Relaxed structures: amorphous SiO2/HfO2 with an oxide layer of 75% Ho and 25% Dy

Each slab has the added oxide between SiO2 below and HfO2 above. Learned potentials melted, quenched and relaxed it. DFT then relaxed only its middle, for up to 12 steps.

A slab (Dy2Hf24Ho6O108Si24), relaxed in r2SCAN:
164
Lattice="10.5 0 0 0 10.5 0 0 0 29" pbc="T T F"
O 4.651 5.591 5.136
O 7.371 4.934 5.164
O 1.428 1.684 5.411
O 9.384 2.866 5.406
O 2.756 3.813 5.372
O 6.246 7.569 5.351
O 9.777 0.232 5.676
Si 6.162 5.963 5.653
O 4.251 1.66 5.838
Si 10.389 1.69 5.98
O 6.855 2.518 6.016
Si 8.045 3.649 5.992
Si 3.29 5.213 5.955
O 2.093 6.323 5.967
O 6.211 10.37 5.977
Si 2.782 2.344 6.06
O 8.3 8.687 6.124
O 0.492 8.458 6.314
Si 6.706 8.83 6.297
Si 5.757 1.38 6.451
Si 9.676 9.382 6.559
Si 1.117 7.121 7.006
O 6.214 5.723 7.259
O 8.59 4.231 7.432
O 3.717 4.89 7.485
O 10.267 6.33 7.492
O 10.495 1.789 7.611
O 2.528 2.356 7.679
O 6.161 8.542 7.794
O 5.701 1.542 8.064
O 9.468 9.701 8.13
O 0.676 4.146 8.296
Si 9.78 4.975 8.258
Si 5.046 5.304 8.29
O 2.06 7.514 8.277
Si 1.121 2.605 8.453
O 6.022 4.38 9.24
O 4.516 6.417 9.331
Si 6.656 8.946 9.313
Si 6.509 1.504 9.454
O 7.764 2.531 9.55
O 8.876 5.005 9.646
Si 9.517 8.941 9.594
O 7.027 10.494 9.555
O 8.056 8.196 9.695
Si 1.641 7.141 9.832
Si 7.496 4.102 9.921
O 0.156 7.798 9.937
O 1.204 2.724 10.081
O 1.612 5.549 10.311
O 5.421 8.631 10.306
O 5.512 1.934 10.636
Si 4.397 7.421 10.578
O 9.8 10.122 10.637
O 2.823 7.83 10.72
O 3.031 0.896 10.849
Si 1.798 4.016 10.924
O 3.418 3.631 11.056
Si 4.042 2.049 11.246
O 7.264 4.237 11.515
O 4.862 6.754 11.969
Si 9.908 10.293 12.248
O 1.284 3.966 12.472
O 10.486 1.291 12.581
Dy 2.21 0.547 12.812
O 4.088 1.973 12.884
O 0.664 9.397 12.869
O 8.557 9.87 12.967
Si 7.03 4.006 13.083
O 6.909 2.45 13.52
O 5.578 4.743 13.475
Si 4.932 6.284 13.497
O 3.29 9.373 13.639
Dy 3.223 3.753 13.686
O 8.31 4.595 13.88
Ho 10.277 2.981 13.997
O 3.422 6.007 14.121
O 5.706 7.204 14.548
Ho 1.575 8.174 14.456
O 10.001 7.472 14.572
O 1.882 2.124 14.658
Ho 4.991 9.359 14.849
Si 7.327 1.736 14.947
O 8.948 1.561 14.998
Ho 8.944 9.639 15.013
O 6.748 0.233 15.102
Ho 8.721 6.149 15.37
O 10.402 4.495 15.721
O 3.756 3.7 15.822
O 0.504 9.427 15.953
O 6.819 2.767 16.124
O 3.384 8.094 16.105
O 3.916 0.225 16.212
O 7.772 8.223 16.288
Hf 2.968 1.979 16.412
Ho 3.889 5.858 16.398
O 5.696 5.179 17.548
O 1.968 5.513 17.501
O 1.524 2.718 17.597
Hf 0.201 4.187 17.623
O 8.666 5.404 17.556
O 8.946 0.058 17.706
Hf 3.485 9.278 17.741
O 1.934 0.232 17.778
Hf 7.227 3.743 17.762
O 9.08 2.912 17.884
Hf 0.267 9.469 17.899
Hf 7.49 9.071 18.048
O 5.547 9.784 17.964
O 4.059 7.295 18.495
O 3.876 2.009 18.555
O 9.405 8.09 18.584
O 1.738 8.249 18.588
O 6.91 2.267 19.073
Hf 2.164 6.405 19.235
O 6.987 7.482 19.202
Hf 5.385 0.877 19.297
Hf 8.991 1.417 19.298
Hf 5.464 6.114 19.307
Hf 8.787 6.375 19.312
Hf 1.861 1.5 19.356
O 0.208 5.471 19.515
O 0.208 0.027 19.731
O 0.199 2.542 19.74
O 7.232 4.966 19.77
O 3.701 5.144 19.842
O 3.675 10.259 19.81
O 7.316 10.369 19.806
O 1.96 1.038 21.43
O 5.455 1.037 21.424
O 8.964 1.04 21.422
O 1.961 6.287 21.426
O 5.458 6.288 21.426
O 8.962 6.291 21.424
O 1.959 3.765 21.62
O 5.456 3.766 21.615
O 8.958 3.768 21.616
O 1.961 9.014 21.618
O 5.457 9.016 21.622
O 8.961 9.02 21.618
Hf 0.208 4.885 21.909
Hf 3.707 4.886 21.911
Hf 7.207 4.885 21.909
Hf 0.212 10.136 21.911
Hf 3.708 10.134 21.915
Hf 7.209 10.133 21.909
Hf 1.958 2.301 23.011
Hf 5.457 2.3 23.005
Hf 8.958 2.299 23.004
Hf 1.959 7.55 23.009
Hf 5.458 7.549 23.01
Hf 8.96 7.552 23.006
O 0.209 1.01 23.381
O 3.71 1.011 23.384
O 7.209 1.01 23.375
O 7.205 3.449 23.431
O 0.206 3.451 23.435
O 3.708 3.452 23.437
O 0.209 6.262 23.378
O 3.708 6.26 23.381
O 7.21 6.26 23.378
O 0.209 8.703 23.436
O 3.707 8.701 23.442
O 7.209 8.701 23.435

A slab (Dy2Hf24Ho6O108Si24), relaxed in r2SCAN:
164
Lattice="10.5 0 0 0 10.5 0 0 0 29" pbc="T T F"
O 0.847 8.879 5.015
O 0.932 1.259 5.231
O 0.265 6.257 5.342
O 2.784 7.264 5.357
Si 1.23 7.497 5.785
O 1.045 3.868 5.936
Si 0.783 10.255 5.866
O 8.918 4.305 6.004
O 5.348 8.243 5.967
O 4.71 5.647 6.095
Si 10.377 4.962 6.249
Si 4.135 7.156 6.214
Si 1.398 2.364 6.36
O 9.794 10.191 6.462
O 8.168 1.87 6.586
O 2.973 2.084 6.661
O 4.761 0.127 6.751
O 6.418 3.913 6.782
O 2.071 10.156 6.884
Si 7.937 3.423 6.959
Si 5.804 9.42 7.035
O 7.31 9.97 6.967
Si 8.584 0.428 7.209
Si 3.33 0.616 7.291
Si 5.347 4.935 7.411
O 1.03 7.616 7.415
O 0.608 2.029 7.741
O 10.328 5.417 7.811
O 3.703 7.353 7.773
O 4.253 4.157 8.32
O 5.888 6.121 8.433
O 8.192 3.64 8.532
O 5.713 8.797 8.539
Si 0.256 6.779 8.58
O 9.165 0.664 8.731
Si 4.938 7.411 8.829
O 3.46 0.611 8.898
Si 10.482 1.536 9.144
O 9.491 7.501 9.248
O 1.402 6.72 9.722
Si 3.787 3.903 9.879
O 1.066 0.673 9.968
Si 8.744 3.701 10.036
O 2.681 2.729 10.095
O 10.119 2.827 10.063
Si 2.641 1.091 10.184
O 4.119 7.49 10.251
O 8.928 5.247 10.35
Si 8.697 6.832 10.51
O 3.092 5.153 10.646
O 7.269 7.509 10.594
Si 2.684 6.723 10.708
O 5.066 3.538 10.812
O 7.84 3.094 11.204
O 3.31 0.402 11.435
O 6.72 0.77 11.675
Ho 6.507 9.205 11.674
O 9.466 7.029 11.973
O 2.247 7.405 12.114
Si 7.324 2.07 12.337
Si 5.013 3.91 12.402
O 8.704 9.388 12.626
O 5.181 5.458 12.677
O 1.048 0.97 12.949
Ho 2.66 9.622 12.959
O 3.697 3.248 13.14
Si 8.65 7.805 13.141
O 6.182 2.976 13.177
O 4.99 9.275 13.26
O 8.484 1.719 13.447
Dy 1.544 3.053 13.391
O 7.065 7.665 13.39
Hf 9.964 0.076 13.734
O 0.911 5.061 13.752
O 0.754 9.041 13.847
Hf 1.018 6.95 14.039
Ho 5.182 6.809 14.27
O 9.381 7.378 14.518
O 3.01 7.591 14.588
Si 5.162 9.913 14.766
O 6.006 0.784 15.085
Dy 4.591 2.542 15.111
O 3.569 10.199 15.081
O 10.405 1.93 15.243
O 2.414 2.378 15.36
O 4.81 4.753 15.374
O 8.746 10.167 15.389
Ho 8.178 1.708 15.683
O 5.756 8.755 15.716
O 6.83 6.253 15.919
Ho 7.942 8.259 16.119
Si 1.224 1.666 16.177
O 0.968 7.26 16.154
Hf 2.614 8.578 16.312
O 1.245 0.002 16.442
Si 6.047 4.957 16.389
O 6.699 3.437 16.567
O 3.408 6.989 17.291
O 4.651 1.838 17.396
O 9.151 1.36 17.732
O 1.175 2.157 17.732
O 9.292 5.751 17.753
O 3.751 9.531 17.768
O 5.375 5.101 17.912
O 9.475 8.694 17.88
Hf 0.438 6.782 18.03
Hf 5.388 0.069 18.145
O 6.987 9.401 18.13
Hf 0.199 10.436 18.227
O 1.41 8.611 18.441
Hf 5.583 3.144 18.582
O 1.697 5.388 18.798
Hf 3.644 5.879 18.834
O 6.623 1.446 19.099
O 7.355 3.804 19.405
Hf 8.516 2.051 19.477
Hf 8.416 5.513 19.491
O 7.194 7.014 19.473
Hf 8.247 8.683 19.501
O 1.631 0.415 19.624
Hf 2.937 9.267 19.605
Ho 1.778 2.732 19.682
O 4.012 3.714 19.728
O 4.516 0.044 19.967
O 9.387 0.129 19.967
O 9.937 3.522 19.987
O 9.773 7.151 19.985
O 4.014 7.433 19.971
O 3.133 1.977 21.636
O 8.38 1.975 21.632
O 3.128 5.469 21.638
O 8.377 5.469 21.639
O 3.131 8.968 21.639
O 8.379 8.966 21.637
O 0.405 1.972 21.832
O 5.656 1.97 21.828
O 0.403 5.471 21.841
O 5.654 5.469 21.835
O 0.405 8.968 21.835
O 5.655 8.969 21.832
Hf 4.543 0.22 22.121
Hf 9.793 0.22 22.119
Hf 4.539 3.719 22.12
Hf 9.79 3.72 22.125
Hf 4.54 7.218 22.122
Hf 9.79 7.22 22.128
Hf 1.877 1.971 23.22
Hf 7.127 1.971 23.216
Hf 1.876 5.469 23.224
Hf 7.125 5.468 23.223
Hf 1.876 8.968 23.223
Hf 7.125 8.968 23.22
O 0.73 0.221 23.646
O 3.171 0.222 23.591
O 5.98 0.222 23.646
O 8.419 0.222 23.586
O 3.168 3.719 23.594
O 5.978 3.719 23.645
O 8.419 3.719 23.596
O 3.167 7.219 23.593
O 5.977 7.22 23.648
O 8.417 7.22 23.598
O 0.728 3.718 23.652
O 0.727 7.222 23.655
